Relaxed point defects in SrBi6P4O20 (P-1)

Each is one defect in a periodic cell, named by the atoms that it adds and removes. Nearby atoms may have rearranged, and its site needn't be the most stable one. Unless it was free, the lattice is the bulk crystal's, which may come from another functional.

P in place of one O atom (Bi18O59P13Sr3, charge +6, atomic moments summing to 0.7 μB), loosely relaxed in r2SCAN:
93
Lattice="-3.5701 -3.878 -8.6553 -7.5216 -3.164 8.6174 -9.8454 7.0768 -0.0111" pbc="T T T"
O -12.204 1.474 -7.379
O -3.694 -2.951 -6.306
P -9.37 -1.997 -6.344
O -9.731 -0.547 -6.277
O -9.893 2.186 -5.613
Bi -5.874 -2.776 -5.547
O -8.197 -2.386 -5.467
O -6.768 -4.725 -5.385
O -12.626 0.365 -5.144
Bi -8.589 0.793 -4.52
Bi -11.743 2.49 -4.357
Bi -15.662 0.751 -4.199
O -4.69 -3.598 -3.51
O -17.605 0.898 -3.22
O -10.518 1.035 -3.193
O -9.283 -1.459 -3.14
O -2.399 -1.495 -2.991
Bi -11.517 -1.018 -2.998
O -7.731 -3.448 -2.826
O -10.507 3.719 -2.832
Bi -4.633 -1.306 -2.731
O -13.921 -0.785 -2.591
O -6.908 -1.143 -2.364
P -11.414 -4.335 -2.287
P -8.153 -2.07 -2.3
P -10.979 5.072 -2.279
O -5.665 2.14 -2.207
P -7.136 2.633 -2.187
O -10.044 -5.021 -2.134
O -12.877 2.176 -2.114
P -14.236 2.863 -2.105
O -15.302 1.861 -1.682
O -11.498 -2.94 -1.623
O -8.066 1.618 -1.466
O -7.247 4.017 -1.523
O -4.397 -2.909 -1.211
O -11.386 -0.3 -0.983
Bi -10.358 1.734 -0.966
O -15.17 -2.122 -0.91
O -18.506 -0.325 -0.925
O -8.577 -2.159 -0.825
O -4.431 -0.142 -0.797
Bi -17.698 1.794 -0.766
O -11.245 4.945 -0.756
Sr -13.993 0.185 -0.153
Sr -7.224 -0.224 0.044
Bi -10.514 -1.772 0.51
P -4.206 0.249 0.646
O -9.696 -5.04 0.673
Bi -17.504 -1.662 0.66
O -16.573 0.385 0.707
O -9.579 0.26 0.791
O -5.179 1.545 0.782
O -12.599 2.385 0.775
Bi -12.837 4.619 0.8
O -2.736 0.627 0.886
O -13.571 -3.785 1.204
O -16.594 2.957 1.334
O -5.686 -1.828 1.365
O -12.698 -1.398 1.405
O -9.427 2.923 1.385
P -6.687 -2.751 2.045
P -13.646 -2.467 2.002
O -8.105 -2.05 2.024
O -15.067 -1.874 2.006
P -9.492 4.313 2.033
O -10.963 4.846 2.031
P -10.056 -5.085 2.163
P -12.875 2.068 2.282
O -6.965 0.924 2.375
O -13.974 1.021 2.385
O -10.485 -3.708 2.68
Bi -16.462 1.114 2.705
Bi -9.364 1.05 2.765
O -13.283 3.433 2.886
O -18.695 1.492 2.985
O -11.627 1.511 2.97
O -10.452 -0.999 3.26
O -13.24 -2.708 3.485
O -6.413 -2.964 3.555
Bi -9.057 -2.486 3.987
Bi -12.45 -0.52 4.035
Bi -5.32 -0.804 4.351
O -15.103 -0.43 4.932
O -8.114 -0.36 4.853
O -12.687 2.419 5.511
O -10.896 0.622 5.676
Bi -15.085 2.739 5.769
P -11.399 1.998 6.209
O -17.399 2.967 6.161
O -8.928 -1.343 7.063
Bi -10.864 -0.412 7.775
Sr -7.565 -3.107 8.508

P in place of one O atom (Bi18O59P13Sr3, charge -2, atomic moments summing to 0.7 μB), loosely relaxed in r2SCAN:
93
Lattice="-3.5701 -3.878 -8.6553 -7.5216 -3.164 8.6174 -9.8454 7.0768 -0.0111" pbc="T T T"
O -12.131 1.47 -7.224
P -9.384 -1.858 -6.419
O -3.533 -2.865 -6.321
O -9.88 -0.49 -5.909
Bi -5.836 -2.775 -5.707
O -8.172 -2.329 -5.594
O -9.756 2.286 -5.496
O -12.738 0.295 -5.04
Bi -15.642 0.702 -4.475
Bi -8.668 0.761 -4.39
Bi -11.753 2.564 -4.216
O -14.668 2.737 -3.723
O -7.653 2.798 -3.556
P -2.516 -1.832 -3.497
O -17.579 0.987 -3.182
O -9.521 -1.816 -3.13
O -10.545 0.922 -3.117
Bi -11.627 -1.094 -2.865
Bi -4.866 -0.991 -2.886
O -7.594 -3.343 -2.816
O -10.266 3.554 -2.638
O -14.008 -0.852 -2.429
O -7.363 -0.84 -2.389
P -8.271 -2.061 -2.268
O -9.945 -4.904 -2.183
P -11.394 -4.335 -2.167
P -15.08 -1.939 -2.243
P -14.343 2.717 -2.197
P -10.824 4.923 -2.15
O -12.881 2.194 -2.108
P -7.25 2.683 -2.064
O -5.844 2.048 -2.048
O -4.707 -2.987 -1.55
O -15.249 1.683 -1.504
O -11.497 -2.993 -1.414
O -7.247 4.092 -1.437
O -8.207 1.762 -1.295
O -18.348 -0.319 -0.895
O -11.434 -0.323 -0.877
Bi -17.58 1.794 -0.889
O -8.574 -2.238 -0.778
O -15.438 -1.971 -0.754
O -4.515 -0.3 -0.668
Bi -3.571 1.677 -0.669
Bi -10.526 1.756 -0.742
O -11.206 4.866 -0.669
Sr -13.943 0.073 -0.063
Sr -7.014 -0.048 0.027
Sr -9.882 7.016 0.01
O -9.703 -5.019 0.489
Bi -10.414 -1.765 0.697
Bi -17.296 -1.701 0.716
Bi -3.42 -1.664 0.742
O -12.47 2.052 0.711
O -5.473 2.11 0.745
O -9.512 0.348 0.796
O -2.464 0.332 0.775
O -16.442 0.377 0.773
O -12.739 -1.711 1.237
O -5.667 -1.671 1.446
O -9.496 2.993 1.423
O -16.462 3.059 1.368
O -13.58 -4.067 1.535
P -9.918 -5.033 2.001
O -15.08 -2.059 2.037
O -8.055 -1.973 1.957
P -13.643 -2.627 2.069
P -6.679 -2.647 2.077
P -9.521 4.367 2.127
O -10.935 5.004 2.101
P -12.815 2.007 2.2
O -13.891 0.915 2.383
O -6.948 0.983 2.385
O -10.306 -3.617 2.467
Bi -16.299 1.16 2.738
O -18.497 1.516 2.674
O -13.372 3.348 2.697
Bi -9.355 1.082 2.795
O -11.574 1.644 3.04
O -3.414 -1.012 3.123
O -10.447 -0.926 3.055
O -6.359 -2.828 3.585
O -13.206 -2.612 3.555
Bi -9.246 -2.464 4.24
Bi -5.323 -0.692 4.326
Bi -12.256 -0.609 4.412
O -8.2 -0.225 5.01
O -11.1 -2.111 5.45
O -12.74 2.318 5.561
Bi -14.958 2.78 5.776
O -10.971 0.591 5.932
O -17.26 2.853 6.305
O -8.728 -1.519 7.135

P in place of one Sr atom (Bi18O60P13Sr2, charge +3), loosely relaxed in r2SCAN:
93
Lattice="-3.5701 -3.878 -8.6553 -7.5216 -3.164 8.6174 -9.8454 7.0768 -0.0111" pbc="T T T"
P -4.441 -3.391 -8.449
O -6.181 -0.984 -7.263
O -3.549 -3.019 -7.243
O -12.087 1.488 -6.98
O -9.961 -0.51 -5.84
Bi -6.094 -2.64 -5.729
O -8.206 -2.298 -5.681
O -9.791 2.205 -5.515
O -5.815 0.207 -5.095
O -12.888 0.286 -4.999
Bi -11.787 2.243 -4.519
Bi -8.622 0.727 -4.437
Bi -15.598 0.777 -4.423
O -14.624 2.897 -3.654
O -7.751 2.867 -3.59
O -17.503 1.052 -3.277
O -10.586 0.94 -3.232
O -9.28 -1.53 -3.131
Bi -11.533 -1.123 -2.911
O -7.579 -3.336 -2.806
Bi -4.592 -1.128 -2.637
O -13.878 -1.063 -2.429
O -6.937 -0.936 -2.432
P -8.075 -1.975 -2.282
O -12.786 2.057 -2.196
P -14.201 2.66 -2.167
O -9.855 -5.073 -2.143
O -2.284 -1.067 -2.123
O -5.94 2.081 -2.099
P -7.369 2.746 -2.102
P -11.247 -4.505 -1.999
P -10.719 5.506 -1.891
O -10.565 4.053 -1.635
O -11.346 -3.097 -1.462
O -15.158 1.63 -1.534
O -7.307 4.138 -1.467
O -8.3 1.782 -1.37
O -14.263 3.999 -1.387
O -18.227 -0.281 -0.964
O -12.049 -5.422 -0.895
O -15.494 -2.144 -0.864
O -11.402 -0.434 -0.924
Bi -4.07 1.95 -0.941
O -8.451 -2.02 -0.797
Bi -17.43 1.776 -0.832
Bi -10.64 1.766 -0.809
O -4.616 -0.219 -0.712
O -10.245 6.262 -0.461
Sr -13.969 -0.084 -0.042
Sr -7.109 0.021 0.02
O -9.464 -4.443 0.551
Bi -10.362 -1.793 0.577
Bi -17.399 -1.683 0.607
O -12.564 2.06 0.636
O -5.664 2.163 0.714
O -9.584 0.312 0.816
O -2.275 0.332 0.786
O -16.45 0.357 0.782
Bi -3.583 -1.922 0.909
O -12.708 -1.795 1.348
O -5.752 -1.744 1.329
O -9.475 2.976 1.414
O -16.523 3.003 1.469
P -9.936 -5.027 1.846
P -13.699 -2.746 2.026
O -15.099 -2.099 1.994
O -10.998 4.929 1.998
P -6.708 -2.686 2.126
O -8.111 -2.05 2.119
P -12.885 2.023 2.13
P -9.579 4.348 2.097
P -5.931 2.041 2.223
O -6.988 0.949 2.434
O -14.023 1.014 2.368
O -18.758 1.247 2.608
O -13.329 3.447 2.59
O -10.714 -4.084 2.737
Bi -16.367 1.095 2.763
Bi -9.448 1.077 2.76
O -3.423 -0.889 2.974
O -11.672 1.564 2.965
O -10.435 -1.016 3.133
O -6.223 -2.753 3.588
Bi -9.355 -2.54 4.229
Bi -12.358 -0.754 4.194
Bi -5.312 -0.706 4.352
O -8.458 -0.77 5.359
O -11.261 -2.192 5.469
O -12.654 2.511 5.478
O -17.303 2.943 5.704
Bi -14.932 2.853 5.725
O -11.187 0.478 5.762
P -11.522 1.884 6.313

P in place of one Sr atom (Bi18O60P13Sr2, charge +2, atomic moments summing to 0.8 μB), loosely relaxed in r2SCAN:
93
Lattice="-3.5701 -3.878 -8.6553 -7.5216 -3.164 8.6174 -9.8454 7.0768 -0.0111" pbc="T T T"
O -3.548 -3.073 -7.392
O -6.148 -0.938 -7.095
O -12.082 1.473 -7
P -9.474 -1.871 -6.404
O -9.902 -0.529 -5.807
O -8.207 -2.424 -5.712
Bi -5.968 -2.556 -5.505
O -9.789 2.203 -5.485
O -12.882 0.278 -5.025
Bi -15.604 0.736 -4.46
Bi -11.795 2.229 -4.534
Bi -8.606 0.727 -4.418
O -14.627 2.847 -3.678
O -7.724 2.889 -3.564
O -10.596 0.948 -3.236
O -17.475 1.046 -3.244
O -9.28 -1.526 -3.124
Bi -11.536 -1.115 -2.925
O -7.6 -3.347 -2.738
Bi -4.657 -1.101 -2.65
O -13.894 -0.993 -2.433
O -6.964 -0.924 -2.366
P -8.096 -1.975 -2.25
O -2.273 -1.108 -2.206
O -12.804 2.065 -2.186
P -14.218 2.669 -2.178
O -9.851 -5.122 -2.139
O -5.93 2.106 -2.054
P -7.362 2.757 -2.072
P -11.229 -4.517 -2.044
P -10.713 5.455 -1.98
O -10.582 4.013 -1.649
O -11.32 -3.099 -1.529
O -15.177 1.664 -1.512
O -4.443 -3.05 -1.432
O -8.302 1.787 -1.358
O -7.311 4.149 -1.432
O -12.066 -5.408 -0.97
O -11.399 -0.441 -0.932
O -18.216 -0.287 -0.949
Bi -17.45 1.794 -0.859
Bi -4.025 1.885 -0.859
O -15.477 -2.055 -0.825
O -8.493 -2.002 -0.771
Bi -10.646 1.765 -0.803
O -4.666 -0.232 -0.681
O -10.17 6.28 -0.624
Sr -13.978 -0.033 -0.052
Sr -7.13 0.027 0.05
P -0.907 0.445 0.087
O -2.322 0.252 0.53
O -9.517 -4.402 0.566
Bi -10.399 -1.802 0.588
Bi -17.377 -1.687 0.606
O -12.56 2.045 0.639
O -5.68 2.157 0.731
O -9.606 0.301 0.825
O -16.443 0.365 0.787
Bi -3.581 -1.81 0.93
O -12.728 -1.758 1.267
O -5.777 -1.716 1.354
O -9.462 2.958 1.4
O -16.533 3.02 1.476
P -9.997 -5.089 1.809
O -15.091 -2.049 2.038
O -10.996 4.907 1.961
P -13.67 -2.661 2.068
P -6.715 -2.674 2.147
P -12.884 2.025 2.134
P -9.576 4.336 2.07
O -8.123 -2.046 2.156
O -14.013 1.006 2.38
O -7.018 0.962 2.452
O -18.788 1.173 2.523
O -13.346 3.435 2.59
O -10.808 -4.236 2.764
Bi -16.384 1.114 2.762
Bi -9.448 1.069 2.766
O -3.424 -0.961 3.036
O -11.656 1.597 2.963
O -10.466 -1.015 3.147
O -13.248 -2.701 3.567
O -6.204 -2.749 3.599
Bi -9.39 -2.546 4.232
Bi -12.356 -0.667 4.297
Bi -5.271 -0.71 4.33
O -8.397 -0.784 5.284
O -11.242 -2.15 5.518
O -12.66 2.424 5.479
O -17.311 2.809 5.556
Bi -14.905 2.853 5.732
O -11.08 0.501 5.872
P -11.497 1.903 6.35

P in place of one Bi atom (Bi17O60P13Sr3, charge +2), loosely relaxed in r2SCAN:
93
Lattice="-3.5701 -3.878 -8.6553 -7.5216 -3.164 8.6174 -9.8454 7.0768 -0.0111" pbc="T T T"
O -12.063 1.487 -7.281
O -3.585 -2.861 -6.467
P -9.382 -1.844 -6.426
O -14.312 1.615 -6.254
O -9.827 -0.434 -5.98
P -12.875 1.144 -6.047
Bi -5.868 -2.874 -5.926
O -8.138 -2.216 -5.579
O -12.793 -0.254 -5.501
O -9.855 2.267 -5.25
O -5.87 0.229 -5.085
O -12.307 2.127 -4.831
Bi -8.337 0.485 -4.506
Bi -15.618 0.816 -4.391
P -10.918 2.219 -4.157
O -7.665 2.716 -3.637
O -14.763 2.824 -3.483
O -10.608 1.02 -3.27
O -17.565 1.002 -3.211
O -10.806 3.479 -3.241
O -2.434 -1.581 -3.115
O -9.382 -1.498 -3.104
Bi -11.64 -1.222 -2.84
Bi -4.681 -1.218 -2.841
O -7.737 -3.36 -2.677
O -7.055 -0.92 -2.505
O -13.944 -1.016 -2.438
P -11.077 4.876 -2.439
O -10.038 -5.099 -2.215
P -11.446 -4.465 -2.222
P -8.182 -1.954 -2.245
O -5.889 1.966 -2.09
P -7.292 2.634 -2.137
P -14.279 2.633 -2.028
O -12.917 1.952 -1.93
O -11.465 -3.064 -1.559
O -4.446 -3.021 -1.373
O -8.293 1.795 -1.351
O -15.285 1.711 -1.297
O -18.409 -0.393 -0.987
O -11.288 4.55 -0.978
O -11.435 -0.372 -0.909
O -4.492 -0.4 -0.87
Bi -17.598 1.758 -0.876
O -15.448 -2.086 -0.814
O -8.5 -1.915 -0.753
Bi -10.789 1.714 -0.754
Bi -3.614 1.692 -0.745
Sr -9.848 6.961 -0.126
Sr -14 -0.008 -0.007
Sr -7.048 0.1 -0.016
Bi -17.364 -1.805 0.478
O -9.631 -4.918 0.551
Bi -3.559 -1.815 0.654
O -2.581 0.257 0.742
O -5.473 2.031 0.728
Bi -10.341 -1.723 0.789
O -16.598 0.303 0.806
O -12.428 1.987 0.753
O -9.626 0.482 0.893
O -13.618 -4.097 1.303
O -5.728 -1.655 1.308
O -16.486 3.07 1.332
O -12.689 -1.725 1.385
P -9.977 -5 2.041
P -13.657 -2.735 2.001
P -6.685 -2.629 2.039
O -15.082 -2.091 2.001
O -8.09 -1.995 2.019
P -12.799 1.997 2.248
O -13.993 1.043 2.4
O -6.946 1.015 2.441
O -10.481 -3.619 2.559
Bi -16.409 1.257 2.68
O -13.182 3.425 2.654
O -18.604 1.706 2.887
Bi -9.4 1.004 2.954
O -10.377 -0.991 3.127
O -3.423 -0.97 3.115
O -11.617 1.481 3.088
O -6.257 -2.787 3.513
Bi -9.273 -2.567 4.197
Bi -5.312 -0.692 4.346
Bi -12.323 -0.774 4.379
O -8.286 -0.424 4.945
O -11.172 -2.32 5.397
O -12.72 2.367 5.525
Bi -14.914 2.777 5.65
O -11.081 0.474 5.83
O -17.371 2.578 5.977
P -11.527 1.854 6.347
O -8.819 -1.566 7.148
O -14.748 0.91 7.06
